Relaxed structures: P4/nmm SnO(001) on Fm-3m BaTe(100)

8 cells of SnO(001) on 5 of BaTe(100), with [1-10] along [01-3]; the film is strained by +3.4% and +3.4% in the plane and −0.7% along its normal. The learned potential PET-MAD placed the film on the substrate, for up to three pairs of terminations. DFT then relaxed up to 6 Å on each side of the interface, with the rest of the substrate held and the rest of the film rigid, and the same atoms of each slab alone.

The interface (30 Ba, 80 O, 80 Sn and 30 Te atoms), relaxed in r2SCAN+rVV10:
220
Lattice="4.9642 9.9285 0 -9.9285 4.9642 0 0 0 56" pbc="T T F"
Te -9.924 4.969 6.75
Te -4.959 4.969 6.75
Te 0.005 4.969 6.75
Te -4.959 9.933 6.75
Te 0.005 9.933 6.75
Ba -2.476 2.485 6.829
Ba -7.44 7.449 6.829
Ba -2.476 7.449 6.829
Ba 2.488 7.449 6.829
Ba -2.476 12.414 6.829
Ba -9.922 4.97 10.23
Ba -4.958 4.97 10.23
Ba 0.006 4.97 10.23
Ba -4.958 9.934 10.23
Ba 0.007 9.934 10.23
Te -2.478 2.489 10.251
Te -7.443 7.453 10.251
Te -2.478 7.453 10.251
Te 2.486 7.453 10.251
Te -2.478 12.417 10.251
Te 0 0 13.752
Ba -2.482 2.482 13.752
Te -4.964 4.964 13.752
Te 0 4.964 13.752
Ba -7.446 7.446 13.752
Ba -2.482 7.446 13.752
Ba 2.482 7.446 13.752
Te -4.964 9.928 13.752
Te 0 9.928 13.752
Ba -2.482 12.411 13.752
Ba 0 0 17.263
Te -2.482 2.482 17.263
Ba -4.964 4.964 17.263
Ba 0 4.964 17.263
Te -7.446 7.446 17.263
Te -2.482 7.446 17.263
Te 2.482 7.446 17.263
Ba -4.964 9.928 17.263
Ba 0 9.928 17.263
Te -2.482 12.411 17.263
Te -4.963 4.965 20.737
Te -4.97 9.923 20.735
Ba -2.472 2.478 20.766
Te -0.001 4.962 20.783
Ba -7.459 7.443 20.798
Ba -2.474 7.444 20.798
Ba 2.468 7.446 20.768
Te -0.005 9.934 20.793
Ba -2.484 12.408 20.777
Te -4.963 14.882 20.794
Te -2.436 2.508 24.23
Ba -4.952 4.968 24.167
Te 2.43 7.414 24.236
Ba -4.982 9.917 24.162
Ba -0.002 4.961 24.285
Te -7.418 7.411 24.325
Te -2.515 7.475 24.325
Ba -0.019 9.952 24.274
Te -2.486 12.406 24.283
Ba -4.952 14.861 24.277
Sn 0.57 3.225 27.821
Sn -8.109 4.435 27.822
Sn -4.414 5.553 27.812
Sn -0.536 6.73 27.82
Sn -5.482 9.363 27.811
Sn -1.779 10.479 27.823
Sn -3.198 1.803 27.883
Sn 3.241 8.15 27.88
O -2.538 6.086 28.826
O -7.361 8.835 28.826
O -2.461 12.42 28.77
O -1.366 2.558 28.878
O -3.905 3.68 28.93
O -6.333 5.044 28.943
O -8.752 6.443 28.928
O 1.406 7.398 28.869
O -4.95 7.459 28.855
O -1.138 8.473 28.933
O -3.56 9.869 28.936
O -5.984 11.238 28.927
O 0.017 4.981 29.103
O 2.505 9.939 29.065
O -0.09 11.049 29.117
O -4.83 13.793 29.116
Sn -5.674 3.086 30.05
Sn -1.93 4.337 30.045
Sn 1.966 5.621 30.042
Sn -6.846 6.928 29.995
Sn -3.048 7.989 29.995
Sn -4.215 11.83 30.048
Sn -0.614 0.738 30.099
Sn 0.657 9.213 30.098
Sn -3.084 1.875 32.528
Sn 0.639 3.116 32.528
Sn -8.048 4.357 32.528
Sn -4.325 5.598 32.528
Sn -0.602 6.839 32.528
Sn 3.121 8.08 32.528
Sn -5.566 9.321 32.528
Sn -1.843 10.562 32.528
O -1.224 2.495 33.642
O -3.706 3.734 33.643
O -6.188 4.977 33.642
O 0.018 4.975 33.643
O -8.67 6.216 33.643
O -2.465 6.218 33.642
O -4.947 7.457 33.643
O 1.258 7.459 33.642
O -7.429 8.7 33.642
O -1.223 8.698 33.643
O -3.706 9.941 33.642
O 2.5 9.939 33.643
O -6.188 11.18 33.643
O 0.017 11.182 33.642
O -2.464 12.421 33.643
O -4.947 13.664 33.642
Sn -0.603 0.634 34.754
Sn -5.567 3.116 34.754
Sn -1.844 4.357 34.754
Sn 1.879 5.598 34.754
Sn -6.808 6.839 34.754
Sn -3.085 8.08 34.754
Sn 0.638 9.321 34.754
Sn -4.326 11.803 34.754
Sn -3.084 1.875 37.267
Sn 0.639 3.116 37.267
Sn -8.048 4.357 37.267
Sn -4.325 5.598 37.267
Sn -0.602 6.839 37.267
Sn 3.121 8.08 37.267
Sn -5.566 9.321 37.267
Sn -1.843 10.562 37.267
O -1.224 2.495 38.381
O -3.706 3.734 38.382
O -6.188 4.977 38.381
O 0.018 4.975 38.382
O -8.67 6.216 38.382
O -2.465 6.218 38.381
O -4.947 7.457 38.382
O 1.258 7.459 38.381
O -7.429 8.7 38.381
O -1.223 8.698 38.382
O -3.706 9.941 38.381
O 2.5 9.939 38.382
O -6.188 11.18 38.382
O 0.017 11.182 38.381
O -2.464 12.421 38.382
O -4.947 13.664 38.381
Sn -0.603 0.634 39.493
Sn -5.567 3.116 39.493
Sn -1.844 4.357 39.493
Sn 1.879 5.598 39.493
Sn -6.808 6.839 39.493
Sn -3.085 8.08 39.493
Sn 0.638 9.321 39.493
Sn -4.326 11.803 39.493
Sn -3.084 1.875 42.007
Sn 0.639 3.116 42.007
Sn -8.048 4.357 42.007
Sn -4.325 5.598 42.007
Sn -0.602 6.839 42.007
Sn 3.121 8.08 42.007
Sn -5.566 9.321 42.007
Sn -1.843 10.562 42.007
O -1.224 2.495 43.12
O -3.706 3.734 43.121
O -6.188 4.977 43.12
O 0.018 4.975 43.121
O -8.67 6.216 43.121
O -2.465 6.218 43.12
O -4.947 7.457 43.121
O 1.258 7.459 43.12
O -7.429 8.7 43.12
O -1.223 8.698 43.121
O -3.706 9.941 43.12
O 2.5 9.939 43.121
O -6.188 11.18 43.121
O 0.017 11.182 43.12
O -2.464 12.421 43.121
O -4.947 13.664 43.12
Sn -0.603 0.634 44.232
Sn -5.567 3.116 44.232
Sn -1.844 4.357 44.232
Sn 1.879 5.598 44.232
Sn -6.808 6.839 44.232
Sn -3.085 8.08 44.232
Sn 0.638 9.321 44.232
Sn -4.326 11.803 44.232
Sn -3.08 1.878 46.869
Sn 0.643 3.119 46.869
Sn -8.045 4.36 46.869
Sn -4.322 5.601 46.869
Sn -0.598 6.842 46.869
Sn 3.125 8.083 46.869
Sn -5.563 9.324 46.869
Sn -1.839 10.565 46.869
O -1.222 2.497 47.984
O -3.703 3.739 47.986
O -6.186 4.979 47.984
O 0.02 4.979 47.986
O -8.667 6.221 47.986
O -2.462 6.22 47.984
O -4.944 7.462 47.986
O 1.261 7.461 47.984
O -7.427 8.702 47.984
O -1.221 8.703 47.986
O -3.704 9.943 47.984
O 2.503 9.944 47.986
O -6.185 11.185 47.986
O 0.02 11.184 47.984
O -2.462 12.426 47.986
O -4.945 13.667 47.984
Sn -0.598 0.636 49.1
Sn -5.562 3.118 49.1
Sn -1.839 4.359 49.1
Sn 1.884 5.6 49.1
Sn -6.803 6.841 49.1
Sn -3.08 8.082 49.1
Sn 0.643 9.323 49.1
Sn -4.321 11.805 49.1

The strained slab of P4/nmm SnO(001) alone (80 O and 80 Sn atoms), relaxed in r2SCAN+rVV10:
160
Lattice="4.9642 9.9285 0 -9.9285 4.9642 0 0 0 34.56" pbc="T T F"
Sn -3.081 1.872 6.629
Sn 0.643 3.113 6.628
Sn -8.045 4.355 6.629
Sn -4.321 5.596 6.629
Sn -0.598 6.837 6.629
Sn 3.124 8.078 6.629
Sn -5.562 9.319 6.628
Sn -1.84 10.56 6.629
O -1.219 2.493 7.742
O -3.702 3.734 7.744
O -6.183 4.975 7.742
O 0.022 4.975 7.743
O -8.666 6.216 7.744
O -2.46 6.216 7.744
O -4.943 7.458 7.743
O 1.263 7.457 7.744
O -7.424 8.698 7.742
O -1.219 8.698 7.742
O -3.702 9.94 7.744
O 2.503 9.939 7.743
O -6.184 11.18 7.743
O 0.021 11.181 7.744
O -2.461 12.421 7.744
O -4.943 13.662 7.743
Sn -0.599 0.632 8.856
Sn -5.563 3.114 8.855
Sn -1.839 4.355 8.855
Sn 1.884 5.596 8.856
Sn -6.804 6.837 8.855
Sn -3.08 8.078 8.856
Sn 0.642 9.319 8.855
Sn -4.322 11.802 8.856
Sn -3.083 1.872 11.428
Sn 0.64 3.113 11.428
Sn -8.047 4.354 11.428
Sn -4.324 5.595 11.428
Sn -0.601 6.836 11.428
Sn 3.122 8.077 11.428
Sn -5.565 9.318 11.428
Sn -1.842 10.559 11.428
O -1.223 2.492 12.541
O -3.704 3.731 12.542
O -6.187 4.974 12.541
O 0.019 4.972 12.542
O -8.669 6.213 12.542
O -2.464 6.215 12.541
O -4.946 7.454 12.542
O 1.259 7.456 12.541
O -7.428 8.697 12.541
O -1.222 8.695 12.542
O -3.705 9.938 12.541
O 2.501 9.936 12.542
O -6.187 11.177 12.542
O 0.018 11.179 12.541
O -2.463 12.418 12.542
O -4.946 13.661 12.541
Sn -0.602 0.631 13.653
Sn -5.566 3.113 13.653
Sn -1.843 4.354 13.653
Sn 1.88 5.595 13.653
Sn -6.807 6.836 13.653
Sn -3.084 8.077 13.653
Sn 0.639 9.318 13.653
Sn -4.325 11.8 13.653
Sn -3.083 1.872 16.167
Sn 0.64 3.113 16.167
Sn -8.047 4.354 16.167
Sn -4.324 5.595 16.167
Sn -0.601 6.836 16.167
Sn 3.122 8.077 16.167
Sn -5.565 9.318 16.167
Sn -1.842 10.559 16.167
O -1.223 2.492 17.281
O -3.704 3.731 17.281
O -6.187 4.974 17.281
O 0.019 4.972 17.281
O -8.669 6.213 17.281
O -2.464 6.215 17.281
O -4.946 7.454 17.281
O 1.259 7.456 17.281
O -7.428 8.697 17.281
O -1.222 8.695 17.281
O -3.705 9.938 17.281
O 2.501 9.936 17.281
O -6.187 11.177 17.281
O 0.018 11.179 17.281
O -2.463 12.418 17.281
O -4.946 13.661 17.281
Sn -0.602 0.631 18.392
Sn -5.566 3.113 18.392
Sn -1.843 4.354 18.392
Sn 1.88 5.595 18.392
Sn -6.807 6.836 18.392
Sn -3.084 8.077 18.392
Sn 0.639 9.318 18.392
Sn -4.325 11.8 18.392
Sn -3.083 1.872 20.906
Sn 0.64 3.113 20.906
Sn -8.047 4.354 20.906
Sn -4.324 5.595 20.906
Sn -0.601 6.836 20.906
Sn 3.122 8.077 20.906
Sn -5.565 9.318 20.906
Sn -1.842 10.559 20.906
O -1.223 2.492 22.02
O -3.704 3.731 22.021
O -6.187 4.974 22.02
O 0.019 4.972 22.021
O -8.669 6.213 22.021
O -2.464 6.215 22.02
O -4.946 7.454 22.021
O 1.259 7.456 22.02
O -7.428 8.697 22.02
O -1.222 8.695 22.021
O -3.705 9.938 22.02
O 2.501 9.936 22.021
O -6.187 11.177 22.021
O 0.018 11.179 22.02
O -2.463 12.418 22.021
O -4.946 13.661 22.02
Sn -0.602 0.631 23.132
Sn -5.566 3.113 23.132
Sn -1.843 4.354 23.132
Sn 1.88 5.595 23.132
Sn -6.807 6.836 23.132
Sn -3.084 8.077 23.132
Sn 0.639 9.318 23.132
Sn -4.325 11.8 23.132
Sn -3.079 1.875 25.768
Sn 0.644 3.116 25.768
Sn -8.044 4.357 25.768
Sn -4.321 5.598 25.768
Sn -0.597 6.839 25.768
Sn 3.126 8.08 25.768
Sn -5.561 9.322 25.768
Sn -1.838 10.563 25.768
O -1.221 2.494 26.884
O -3.702 3.736 26.886
O -6.185 4.976 26.884
O 0.021 4.977 26.886
O -8.666 6.218 26.886
O -2.462 6.217 26.884
O -4.943 7.459 26.886
O 1.262 7.458 26.884
O -7.426 8.7 26.884
O -1.22 8.7 26.886
O -3.703 9.941 26.884
O 2.504 9.941 26.886
O -6.184 11.182 26.886
O 0.021 11.182 26.884
O -2.461 12.423 26.886
O -4.944 13.664 26.884
Sn -0.597 0.633 27.999
Sn -5.561 3.115 27.999
Sn -1.838 4.356 27.999
Sn 1.885 5.597 27.999
Sn -6.802 6.838 27.999
Sn -3.079 8.079 27.999
Sn 0.644 9.32 27.999
Sn -4.32 11.803 27.999
